Relaxed structures: amorphous SiO2/HfO2 with an oxide layer of 75% La and 25% Ta

Each slab has the added oxide between SiO2 below and HfO2 above. Learned potentials melted, quenched and relaxed it. DFT then relaxed only its middle, for up to 12 steps.

A slab (Hf24La6O110Si24Ta2), relaxed in r2SCAN:
166
Lattice="10.5 0 0 0 10.5 0 0 0 30" pbc="T T F"
O 7.487 4.775 5.416
O 4.785 4.361 5.525
O 6.222 2.207 5.688
O 9.976 4.324 5.849
O 2.153 3.563 5.885
O 9.567 6.902 5.881
Si 6.265 3.812 5.974
O 1.538 8.068 6.101
O 0.274 1.742 6.175
Si 8.825 5.439 6.178
O 6.051 10.086 6.248
O 8.296 1.01 6.341
O 9.984 9.557 6.27
Si 0.625 3.317 6.419
Si 3.409 4.463 6.408
O 2.889 5.972 6.43
O 4.306 8.141 6.505
Si 10.488 8.053 6.619
Si 6.728 1.001 6.672
Si 9.77 0.587 6.762
Si 2.859 7.511 6.869
Si 5.507 8.925 7.251
O 6.395 3.799 7.594
O 8.242 5.737 7.665
O 6.797 7.999 7.689
O 3.838 4.085 7.942
O 0.604 3.731 7.973
O 6.477 1.127 8.3
O 0.049 7.833 8.271
O 9.853 0.628 8.369
Si 7.15 6.618 8.482
O 2.609 7.785 8.453
Si 5.287 4.387 8.604
O 4.895 9.647 8.569
O 5.663 5.964 8.67
Si 1.323 8.297 9.215
O 1.459 9.915 9.238
Si 5.744 0.183 9.457
Si 0.413 0.605 9.577
Si 0.34 3.554 9.57
O 1.006 2.076 9.716
O 7.838 6.962 9.889
O 9.21 3.537 10.034
O 5.296 3.853 10.088
O 4.883 1.265 10.301
O 1.032 4.627 10.515
O 1.57 7.728 10.747
O 6.441 9.8 10.655
Si 5.487 2.57 11.006
O 10.44 0.242 11.099
O 4.208 8.511 11.254
O 7.07 2.507 11.401
Si 8.298 3.636 11.389
Si 7.801 6.66 11.477
O 7.388 5.035 11.616
Si 2.72 8.282 11.839
Si 5.691 8.939 11.872
O 2.133 1.582 11.973
O 6.582 7.561 12.11
O 9.219 6.791 12.186
Si 1.064 0.381 12.281
O 4.592 2.862 12.322
O 2.036 9.601 12.442
La 0.633 5.611 12.476
O 9.152 3.465 12.732
Si 3.215 2.227 12.973
O 2.768 7.202 13.035
O 5.421 9.731 13.24
O 2.461 3.566 13.534
O 0.306 0.575 13.667
O 3.648 1.24 14.133
La 6.162 4.296 14.106
La 8.831 1.668 14.418
O 6.372 2.105 14.641
O 1.621 5.628 14.727
O 7.668 10.106 14.678
Si 2.662 4.396 14.93
O 4.109 5.184 14.9
Hf 5.544 0.318 15.011
Hf 3.075 7.166 15.117
O 0.08 2.729 15.453
La 1.714 0.449 15.617
O 7.672 4.811 15.581
O 1.711 8.495 15.612
O 4.764 7.975 15.909
O 2.462 3.521 16.242
O 3.992 0.2 16.352
O 9.511 7.646 16.444
Hf 8.307 9.374 16.4
O 9.784 0.198 16.592
O 6.694 0.068 16.924
O 10.448 5.3 16.913
Hf 8.486 5.876 16.969
Ta 0.577 3.456 17.076
O 2.541 6.486 17.089
O 7.098 7.59 17.079
Hf 0.834 7.536 17.289
Si 5.496 7.823 17.347
O 1.29 1.561 17.762
O 9.584 2.944 18.113
O 4.956 6.661 18.299
O 1.422 9.348 18.307
O 4.596 4.067 18.522
O 5.284 9.067 18.46
O 8.602 9.492 18.548
La 3.42 0.451 18.57
O 1.661 4.18 18.719
Hf 10.098 0.539 18.776
O 8.348 5.272 18.827
Hf 3.317 5.516 18.772
Hf 6.871 0.14 18.992
O 0.419 7.136 19.233
O 5.45 1.468 19.321
O 8.303 1.429 19.519
Hf 8.658 3.511 19.938
O 3.155 7.099 20.1
O 0.271 1.832 20.227
Hf 4.95 3.175 20.2
La 8.534 7.568 20.155
Hf 1.57 8.491 20.238
O 3.051 2.06 20.255
Hf 5.028 8.024 20.304
Ta 1.531 3.174 20.357
O 6.794 3.913 20.632
O 6.503 6.85 20.553
O 3.28 9.619 20.63
O 10.412 9.674 20.584
O 10.318 4.385 20.747
O 3.245 4.512 20.73
O 6.612 9.555 20.665
O 5.017 3.218 22.35
O 8.512 3.22 22.349
O 5.013 8.469 22.349
O 1.515 3.221 22.352
O 1.519 8.471 22.356
O 8.514 8.469 22.352
O 1.515 0.499 22.548
O 5.013 0.497 22.549
O 8.514 0.496 22.546
O 1.516 5.749 22.546
O 5.015 5.746 22.544
O 8.515 5.748 22.546
Hf 3.265 4.634 22.832
Hf 6.764 4.634 22.833
Hf 10.264 4.636 22.834
Hf 3.264 9.884 22.837
Hf 6.762 9.884 22.834
Hf 10.264 9.886 22.837
Hf 1.514 1.972 23.936
Hf 5.014 1.972 23.937
Hf 8.513 1.972 23.934
Hf 1.516 7.22 23.938
Hf 5.015 7.221 23.934
Hf 8.515 7.221 23.937
O 3.266 3.267 24.308
O 6.764 3.268 24.31
O 10.261 3.268 24.307
O 3.268 8.516 24.314
O 6.762 8.518 24.309
O 10.264 8.517 24.312
O 3.263 0.825 24.363
O 6.765 0.826 24.359
O 10.264 0.827 24.361
O 3.266 6.073 24.359
O 6.765 6.075 24.358
O 10.266 6.075 24.36

A slab (Hf24La6O110Si24Ta2), relaxed in r2SCAN:
166
Lattice="10.5 0 0 0 10.5 0 0 0 30" pbc="T T F"
O 8.751 1.072 5.465
O 0.899 1.515 5.582
O 9.747 3.645 5.673
O 7.981 8.925 5.743
O 6.188 0.344 5.943
O 9.071 6.394 5.949
O 3.649 1.097 5.997
Si 9.928 2.061 6.053
Si 7.746 10.481 6.182
O 7.373 4.471 6.322
Si 8.949 4.845 6.454
Si 2.13 1.106 6.58
Si 8.864 7.868 6.624
O 10.311 8.581 6.703
Si 5.07 1.144 6.795
O 5.533 2.681 6.961
O 1.906 10.106 7.157
Si 6.373 3.944 7.472
O 9.815 1.931 7.682
O 2.064 2.247 7.714
O 8.029 0.079 7.788
O 5.334 5.141 7.813
Si 0.784 9.171 7.84
O 9.45 4.824 8.011
O 8.181 7.773 8.109
O 4.922 0.519 8.295
O 1.421 7.861 8.526
Si 9.256 0.728 8.621
O 7.304 3.575 8.766
O 10.433 10.126 8.852
O 3.167 4.187 8.962
Si 4.35 5.271 9.081
Si 2.384 2.801 9.177
O 3.718 6.763 9.161
Si 10.123 5.32 9.447
O 1.216 5.619 9.627
Si 2.139 7.003 9.655
Si 8.117 7.423 9.677
Si 4.333 0.461 9.806
O 7.179 6.109 9.876
O 9.061 1.509 10.032
O 3.505 1.856 9.957
O 1.062 2.65 10.045
Si 6.821 4.524 10.074
O 9.557 6.735 10.062
O 5.216 4.628 10.274
O 3.287 9.795 10.259
O 7.77 8.829 10.405
O 9.71 4.159 10.572
O 5.679 0.146 10.658
Si 10.114 2.543 10.721
O 2.042 7.724 11.104
Si 6.733 9.646 11.418
O 7.281 3.859 11.463
Si 2.504 9.255 11.613
O 1.18 10.23 11.807
O 5.898 8.379 12.044
O 10.27 2.036 12.259
O 7.261 0.026 12.639
O 5.816 5.756 12.624
Si 6.501 4.307 12.852
O 8.072 6.998 12.876
Si 0.618 0.714 12.979
Si 6.472 7.199 13.041
O 3.307 9.197 12.981
La 9.67 5.519 13.136
O 5.355 3.266 13.274
O 1.857 1.382 13.779
O 7.764 4.249 13.89
O 10.107 0.055 14.016
La 5.148 10.125 14.188
La 8.15 1.55 14.375
O 5.931 7.558 14.497
Si 4.98 3.218 14.92
O 3.399 2.95 15.027
O 0.816 3.516 15.006
Si 1.924 2.317 15.137
O 9.765 5.915 15.23
O 5.849 1.929 15.358
O 7.419 10.031 15.469
O 5.28 4.666 15.56
La 3.764 6.993 15.885
La 7.379 5.651 16.121
O 4.966 9.398 16.175
O 9.29 1.452 16.273
O 1.745 1.472 16.492
La 10.298 9.888 16.497
Hf 0.196 4.686 16.557
O 1.861 5.759 16.791
O 8.764 3.958 16.953
O 8.237 7.801 16.978
O 2.299 8.318 17.019
Ta 6.754 9.226 16.997
O 5.681 7.237 17.148
Hf 9.014 2.182 18.108
O 8.367 10.248 18.093
O 0.403 3.322 18.168
O 6.037 0.031 18.257
O 3.629 3.178 18.387
O 10.375 5.886 18.44
O 10.47 8.41 18.445
O 0.202 0.726 18.516
Hf 1.653 7.136 18.459
O 3.492 0.622 18.562
Hf 1.908 1.925 18.643
O 7.056 2.607 18.61
O 7.104 5.672 18.649
O 3.733 6.11 18.575
Hf 5.188 1.852 18.829
Ta 5.449 6.935 19.034
Hf 8.807 7.293 18.985
O 6.939 8.239 19.142
O 4.613 8.34 19.917
O 1.875 8.686 19.948
O 9.01 3.376 19.98
Hf 0.146 4.547 20.047
Hf 3.54 4.506 20.005
Hf 0.084 9.857 20.044
Hf 7.326 10.104 19.968
Hf 7.18 4.244 20.095
Hf 3.443 9.903 20.126
O 1.859 3.355 20.22
O 5.297 3.339 20.279
O 1.829 5.904 20.373
O 8.935 8.695 20.433
O 5.399 0.633 20.534
O 1.796 0.713 20.526
O 8.891 0.748 20.515
O 8.886 5.881 20.548
O 5.408 5.785 20.574
O 0.123 4.759 22.182
O 3.615 4.751 22.179
O 7.116 4.753 22.177
O 0.116 10.008 22.176
O 3.617 10.003 22.174
O 7.121 10.002 22.175
O 0.118 2.036 22.368
O 3.618 2.029 22.371
O 7.12 2.029 22.37
O 0.12 7.284 22.37
O 3.618 7.278 22.373
O 7.12 7.278 22.371
Hf 1.866 0.918 22.657
Hf 5.368 0.916 22.658
Hf 8.87 0.916 22.66
Hf 1.868 6.166 22.665
Hf 5.368 6.165 22.662
Hf 8.87 6.167 22.661
Hf 0.119 3.502 23.762
Hf 3.617 3.5 23.762
Hf 7.119 3.5 23.76
Hf 0.119 8.754 23.761
Hf 3.619 8.752 23.759
Hf 7.12 8.751 23.76
O 1.869 4.795 24.141
O 5.367 4.793 24.135
O 8.866 4.794 24.132
O 1.867 10.046 24.129
O 5.368 10.044 24.131
O 8.867 10.045 24.135
O 1.867 2.352 24.186
O 5.369 2.352 24.185
O 8.87 2.353 24.188
O 1.869 7.606 24.189
O 5.369 7.603 24.185
O 8.87 7.603 24.188

A slab (Hf24La6O110Si24Ta2), relaxed in r2SCAN:
166
Lattice="10.5 0 0 0 10.5 0 0 0 30" pbc="T T F"
O 8.5 3.417 5.07
O 6.526 1.433 5.588
Si 7.221 2.867 5.99
O 3.839 0.305 6.158
O 5.876 3.805 6.203
Si 9.366 3.855 6.46
Si 5.399 0.698 6.555
O 9.153 5.465 6.612
O 0.466 3.497 6.68
O 6.089 9.77 6.822
O 1.533 9.385 7.009
Si 2.679 0.043 7.306
O 8.234 2.994 7.342
O 3.312 3.668 7.303
O 7.688 7.738 7.4
O 1.906 1.447 7.538
Si 4.943 3.433 7.513
Si 1.785 3.06 7.605
O 5.182 1.82 7.745
Si 8.811 6.591 7.733
O 10.291 7.312 7.925
Si 6.584 8.789 7.99
Si 1.046 8.331 8.188
O 2.461 7.602 8.632
O 5.242 8.067 8.613
O 5.672 4.279 8.693
O 3.459 9.999 8.652
O 8.081 5.749 8.93
O 7.314 9.8 9.039
O 1.367 3.552 9.101
Si 3.756 8.474 9.184
O 0.505 9.265 9.402
Si 7.003 4.684 9.556
O 7.695 3.302 10.011
O 8.659 0.951 10.526
Si 7.955 9.977 10.509
Si 1.711 3.475 10.691
O 8.9 8.655 10.683
O 3.75 8.309 10.8
Si 0.004 8.799 10.845
O 3.29 3.475 10.903
O 6.465 5.347 10.946
O 0.942 2.116 11.202
Si 7.936 2.248 11.184
O 0.655 7.376 11.21
O 1.063 4.76 11.528
O 9.092 5.784 11.598
O 7.098 9.957 11.829
O 6.502 1.863 11.934
Si 0.147 6.017 11.944
O 0.301 9.989 11.876
O 5.897 7.612 12.171
Si 4.553 8.528 12.204
Si 0.915 0.924 12.279
O 8.803 2.944 12.342
Ta 7.431 6.501 12.308
O 4.784 10.097 12.354
La 4.813 3.815 12.46
O 2.413 0.568 12.74
Si 6.132 0.412 12.808
O 8.531 7.729 13.346
O 10.483 1.386 13.569
O 2.73 2.97 13.645
O 7.039 5.332 13.646
O 0.299 6.414 13.566
O 3.822 8.061 13.598
O 4.816 1.605 13.735
Si 9.441 2.706 13.806
O 3.894 5.473 13.783
Si 3.184 1.439 13.866
O 6.787 0.15 14.26
O 10.237 3.955 14.338
Si 9.63 7.24 14.434
Si 4.178 6.826 14.604
O 8.444 2.136 14.934
La 1.818 4.635 14.889
O 2.708 0.797 15.273
O 5.654 6.841 15.311
O 10.384 8.412 15.262
O 8.805 6.337 15.487
La 9.631 0.227 15.691
O 6.016 4.02 15.794
Ta 7.038 5.549 15.788
La 6.212 1.585 15.915
O 3.11 6.788 15.86
O 3.166 3.444 16.577
O 0.33 2.451 16.698
Hf 2.432 1.684 17.024
O 8.451 4.176 17.021
La 1.558 8.14 16.967
O 7.834 0.151 17.118
O 0.576 5.041 17.131
Si 10.034 3.782 17.178
O 0.914 10.396 17.328
O 4.36 0.83 17.465
O 6.735 6.065 17.636
La 4.222 5.137 17.971
O 2.24 6.643 18.655
O 9.871 3.64 18.886
O 2.358 1.252 19.029
O 6.056 3.917 18.985
Hf 7.838 5.019 18.982
O 9.661 8.949 18.961
O 5.968 9.062 18.981
Hf 7.802 10.161 19.017
O 2.492 3.966 19.116
O 9.567 6.194 19.11
O 2.639 9.205 19.056
Hf 0.895 5.248 19.314
Hf 4.4 10.487 19.27
O 9.322 0.957 19.549
Hf 0.717 10.458 19.461
O 6.467 1.057 19.585
O 4.405 6.694 20.14
O 7.518 6.514 20.401
Hf 2.66 7.744 20.482
Hf 9.533 7.676 20.526
Hf 2.588 2.632 20.598
Hf 9.731 2.578 20.643
Hf 5.902 2.738 20.582
Hf 5.987 7.818 20.587
O 4.258 1.423 20.659
O 0.897 6.653 20.811
O 0.868 1.414 20.934
O 7.881 3.633 20.888
O 0.76 3.958 21.046
O 0.784 9.139 21.009
O 7.851 9.079 20.973
O 4.281 3.866 21.115
O 4.308 9.134 21.067
O 2.56 2.71 22.7
O 6.057 2.714 22.703
O 9.563 2.718 22.698
O 2.562 7.962 22.691
O 6.061 7.966 22.695
O 9.561 7.968 22.699
O 2.561 5.236 22.887
O 6.062 5.241 22.89
O 9.56 5.245 22.896
O 2.563 10.489 22.893
O 6.063 10.493 22.888
O 9.563 10.494 22.886
Hf 0.808 4.126 23.182
Hf 4.311 4.121 23.181
Hf 7.812 4.128 23.184
Hf 0.811 9.376 23.177
Hf 4.313 9.375 23.177
Hf 7.813 9.377 23.178
Hf 2.562 1.459 24.284
Hf 6.062 1.459 24.284
Hf 9.563 1.461 24.28
Hf 2.562 6.71 24.275
Hf 6.062 6.712 24.279
Hf 9.562 6.715 24.284
O 4.311 8.004 24.649
O 0.81 0.311 24.706
O 4.315 0.312 24.705
O 7.813 0.311 24.706
O 0.808 2.753 24.656
O 4.307 2.754 24.66
O 7.814 2.753 24.654
O 0.814 5.564 24.707
O 4.312 5.563 24.701
O 7.809 5.565 24.712
O 0.814 8.005 24.65
O 7.811 8.007 24.652

A slab (Hf24La6O110Si24Ta2), relaxed in r2SCAN:
166
Lattice="10.5 0 0 0 10.5 0 0 0 30" pbc="T T F"
O 1.021 2.878 5.517
O 8.848 3.365 5.497
O 9.662 0.844 5.647
O 8.934 8.699 5.644
O 3.728 3.622 5.682
O 1.872 5.429 5.703
O 8.555 5.945 5.726
O 5.6 1.878 5.985
Si 10.038 2.383 6.036
O 6.349 4.383 5.978
Si 2.183 3.877 6.112
Si 7.954 4.515 6.243
O 3.03 7.819 6.331
Si 5.149 3.364 6.43
Si 9.135 7.288 6.445
Si 8.817 10.15 6.379
O 4.617 9.996 6.499
O 7.244 10.468 6.495
O 0.26 7.228 6.623
Si 1.817 6.752 6.659
Si 5.798 0.552 6.875
Si 4.233 8.568 7.165
O 5.679 7.827 7.361
O 10.024 2.492 7.664
O 2.139 3.711 7.733
O 8.223 7.359 7.804
O 8.171 4.303 7.858
O 9.385 9.998 7.88
O 4.959 3.397 8.058
O 2.187 6.271 8.17
O 5.723 0.973 8.457
Si 6.803 7.678 8.53
Si 9.48 3.697 8.606
O 0.044 4.913 8.709
O 3.749 8.803 8.68
O 1.15 9.013 8.677
Si 1.66 4.864 8.765
O 6.944 9.264 9.144
Si 10.202 9.527 9.161
Si 5.692 2.694 9.456
Si 2.451 8.765 9.634
Si 6.362 0.136 9.802
O 6.419 6.796 9.806
O 10.497 0.272 10.147
O 6.972 1.632 10.141
O 9.291 3.139 10.098
O 9.453 8.439 10.099
O 6.364 4.018 10.181
O 2.127 4.638 10.295
O 4.403 2.362 10.425
O 2.308 7.5 10.548
O 1.673 2.069 10.653
O 2.538 10.078 10.652
O 5.419 10.251 11.004
Si 1.305 0.555 11.053
Si 1.774 3.475 11.378
Si 6.277 7.062 11.418
Si 9.376 3.207 11.711
Si 9.214 8.278 11.69
Si 6.589 4.175 11.775
O 4.997 7.891 11.867
Si 4.288 2.45 12.049
O 7.71 7.65 11.951
O 0.356 3.876 12.079
O 8.156 4.138 12.226
O 6.093 5.651 12.186
O 3.036 3.516 12.394
O 10.262 7.3 12.407
O 9.233 1.804 12.465
La 2.053 6.6 12.524
O 9.116 9.676 12.519
O 0.915 0.428 12.615
O 5.667 3.115 12.608
Ta 4.428 9.655 12.603
O 3.897 1.067 12.748
Si 9.863 0.476 13.172
O 2.895 8.764 13.273
O 5.546 9.718 14.018
La 8.692 7.041 14.512
O 9.793 0.512 14.76
O 1.727 6.228 14.767
O 9.825 5.029 15.498
O 10.357 8.206 15.601
La 2.361 8.559 15.643
O 7.806 9.082 15.633
O 4.599 7.648 15.74
O 7.268 6.068 15.823
Hf 5.722 9.466 16.085
Ta 1.032 5.361 16.351
Hf 9.549 9.757 16.365
O 3.883 10.391 16.422
O 2.131 3.938 16.49
O 5.601 4.266 16.597
La 4.321 2.476 16.811
O 6.426 0.772 16.941
Hf 5.548 6.294 16.887
La 8.194 4.281 17.038
O 1.027 10.16 17.044
O 1.824 6.856 17.301
O 6.256 8.171 17.575
O 10.17 5.204 18.111
O 8.795 2.088 18.45
O 2.909 1.799 18.503
O 7.222 5.903 18.538
O 4.324 5.975 18.535
O 9.026 9.29 18.457
Hf 2.283 10.353 18.515
O 3.712 8.918 18.663
Hf 7.027 1.131 18.757
O 5.888 2.649 18.988
Hf 2.692 7.073 19.144
Hf 7.475 7.865 19.109
O 1.314 8.725 19.465
O 6.468 9.911 19.62
O 0.815 0.714 19.913
Hf 10.201 5.396 20.113
Hf 9.777 2.159 20.215
O 0.838 3.42 20.17
La 5.63 4.995 20.229
O 1.463 6.021 20.179
Hf 10.13 9.329 20.216
Hf 2.515 2.292 20.364
Hf 4.804 9.107 20.398
O 9.178 7.4 20.464
O 6.18 7.498 20.489
O 3.488 0.334 20.735
O 8.786 3.91 20.735
O 8.819 0.419 20.763
O 3.6 3.817 20.809
O 3.627 7.493 20.88
O 4.863 2.14 22.45
O 10.11 2.137 22.43
O 4.861 5.638 22.449
O 10.11 5.632 22.434
O 4.863 9.134 22.448
O 10.111 9.137 22.432
O 2.335 2.136 22.637
O 7.582 2.133 22.634
O 2.336 5.632 22.64
O 7.581 5.634 22.627
O 2.337 9.137 22.639
O 7.582 9.133 22.624
Hf 3.451 0.387 22.931
Hf 8.699 0.383 22.911
Hf 3.453 3.884 22.935
Hf 8.699 3.884 22.912
Hf 3.454 7.385 22.932
Hf 8.701 7.384 22.912
Hf 0.858 2.134 24.02
Hf 6.118 2.132 24.031
Hf 0.862 5.631 24.022
Hf 6.118 5.633 24.029
Hf 0.862 9.135 24.02
Hf 6.12 9.131 24.027
O 4.822 0.387 24.403
O 7.266 0.378 24.445
O 10.066 0.389 24.385
O 4.824 3.888 24.409
O 7.266 3.885 24.445
O 10.068 3.883 24.387
O 2.009 7.384 24.449
O 4.822 7.385 24.408
O 7.267 7.384 24.443
O 10.069 7.385 24.386
O 2.007 0.384 24.453
O 2.01 3.881 24.456

A slab (Hf24La6O110Si24Ta2), relaxed in r2SCAN:
166
Lattice="10.5 0 0 0 10.5 0 0 0 30" pbc="T T F"
O 0.058 4.29 5.29
O 0.013 8.662 5.282
O 9.067 2.102 5.398
O 8.322 10.027 5.36
O 1.52 6.485 5.532
O 8.272 7.332 5.555
O 2.578 8.879 5.621
O 6.614 1.457 5.679
O 2.605 4.09 5.654
O 8.034 4.657 5.752
Si 9.034 8.709 5.931
Si 8.101 0.973 6.034
Si 9.26 3.594 5.958
Si 1.323 4.971 6.029
Si 1.286 8.006 6.01
O 4.821 10.1 6.045
O 4.25 2.17 6.138
O 4.728 7.453 6.176
Si 5.319 1.043 6.535
O 4.949 4.838 6.477
Si 3.943 8.838 6.471
Si 3.852 3.66 6.567
Si 8.076 6.075 6.559
Si 5.199 6.271 7.181
O 6.773 6.34 7.442
O 9.481 3.463 7.575
O 9.29 6.03 7.64
O 1.049 8.034 7.622
O 9.126 8.83 7.556
O 8.233 0.871 7.657
O 1.112 4.947 7.657
O 5.707 0.946 8.125
O 3.523 3.583 8.127
O 3.565 8.89 8.05
Si 10.117 4.784 8.28
O 4.507 6.543 8.629
Si 10.39 8.672 8.558
Si 7.152 0.854 8.876
O 1.491 1.993 8.904
O 0.241 10.178 8.957
Si 4.026 7.937 9.271
Si 2.776 2.915 9.395
O 10.022 7.784 9.845
O 7.189 10.018 9.812
Si 0.738 0.903 9.868
O 7.429 2.058 9.942
O 9.959 4.767 9.865
O 2.157 4.207 10.232
O 2.706 7.703 10.163
O 5.179 8.463 10.282
O 3.685 2.143 10.427
O 9.961 1.737 10.462
Si 6.105 9.599 10.976
O 1.53 0.298 11.104
Si 8.552 2.072 11.107
Si 9.594 4.81 11.426
Si 9.948 7.671 11.435
O 5.328 0.271 11.668
Si 2.541 7.432 11.723
O 8.592 3.578 11.782
Si 2.091 4.497 11.785
O 9.078 6.32 11.802
O 0.921 7.411 12.042
O 2.884 5.872 12.139
O 9.522 9.05 12.151
La 3.275 0.9 12.282
O 8.249 0.987 12.324
O 0.49 4.586 12.268
O 7.008 9.02 12.277
O 3.176 8.392 12.813
Si 8.318 9.911 12.785
O 2.468 3.336 12.851
O 0.169 1.67 14.228
Ta 1.125 3.382 14.39
O 8.302 9.909 14.406
La 1.707 7.427 14.56
O 2.696 1.683 14.708
O 9.776 4.116 14.719
O 1.787 5.082 14.941
La 6.29 8.476 14.911
O 0.934 9.534 15.265
La 8.518 1.928 15.38
O 4.465 9.469 15.439
O 7.115 5.947 15.525
O 9.882 7.227 15.454
Ta 1.311 0.811 15.829
Hf 9.115 5.406 16.073
O 1.226 2.882 16.282
O 4.81 4.572 16.333
Hf 9.628 9.028 16.423
La 4.44 2.15 16.454
O 9.978 0.65 16.62
O 6.543 1.014 16.593
Si 5.911 5.7 16.623
O 2.582 7.313 16.644
O 7.706 8.554 16.846
O 8.174 3.729 16.881
O 5.314 7.222 16.887
O 2.701 0.321 17.01
Hf 3.646 8.888 17.203
La 2.218 4.954 17.31
O 10.353 5.505 17.669
O 6.689 5.553 18.084
O 10.211 8.809 18.206
O 3.254 2.962 18.299
O 5.393 9.41 18.291
Hf 6.603 0.574 18.601
O 5.805 2.543 18.644
Hf 6.873 7.741 18.56
Hf 7.488 3.737 18.839
O 8.267 1.733 18.924
O 2.955 9.054 19.089
O 8.626 7.01 19.366
O 1.971 5.7 19.509
O 7.611 9.469 19.532
O 9.445 3.976 19.779
Hf 10.338 5.904 19.756
O 5.256 7.315 19.84
Hf 3.953 2.394 20.03
Hf 9.559 8.92 20.144
Hf 9.757 1.93 20.226
O 10.491 0.157 20.348
O 5.302 0.637 20.286
Hf 4.346 9.196 20.344
Hf 3.834 5.993 20.496
O 6.7 4.264 20.611
O 2.483 1.369 20.669
O 0.357 7.588 20.827
O 3.397 4.06 21.04
O 3.071 7.449 21.386
O 8.423 1.749 21.702
O 0.421 2.364 21.924
O 0.276 5.389 21.931
O 3.468 9.916 22.021
O 8.48 6.596 22.142
O 8.652 9.427 22.198
O 5.063 5.81 22.258
O 5.968 9.184 22.339
Hf 1.856 0.634 22.539
Hf 1.571 3.979 22.504
Hf 6.555 4.292 22.525
Hf 6.997 0.53 22.607
O 5.86 2.37 22.679
Hf 1.463 7.241 22.761
O 1.005 9.21 22.875
O 2.883 2.53 23.031
Hf 7.134 7.713 23.287
Hf 9.554 2.215 23.449
O 2.499 5.436 23.51
O 8.188 3.71 23.571
Hf 9.343 5.523 23.667
Hf 4.342 9.35 23.742
Hf 9.727 9.493 23.908
O 7.065 5.786 23.973
O 3.046 7.763 23.968
O 8.377 0.671 24.115
O 0.375 0.765 24.06
Hf 4.469 2.12 24.112
O 0.151 3.903 24.092
Hf 4.353 6.023 24.073
O 5.661 0.431 24.233
O 10.426 7.183 24.152
O 3.148 0.412 24.272
O 5.431 7.736 24.506
O 4.8 4.07 24.587
O 8.193 8.471 24.679
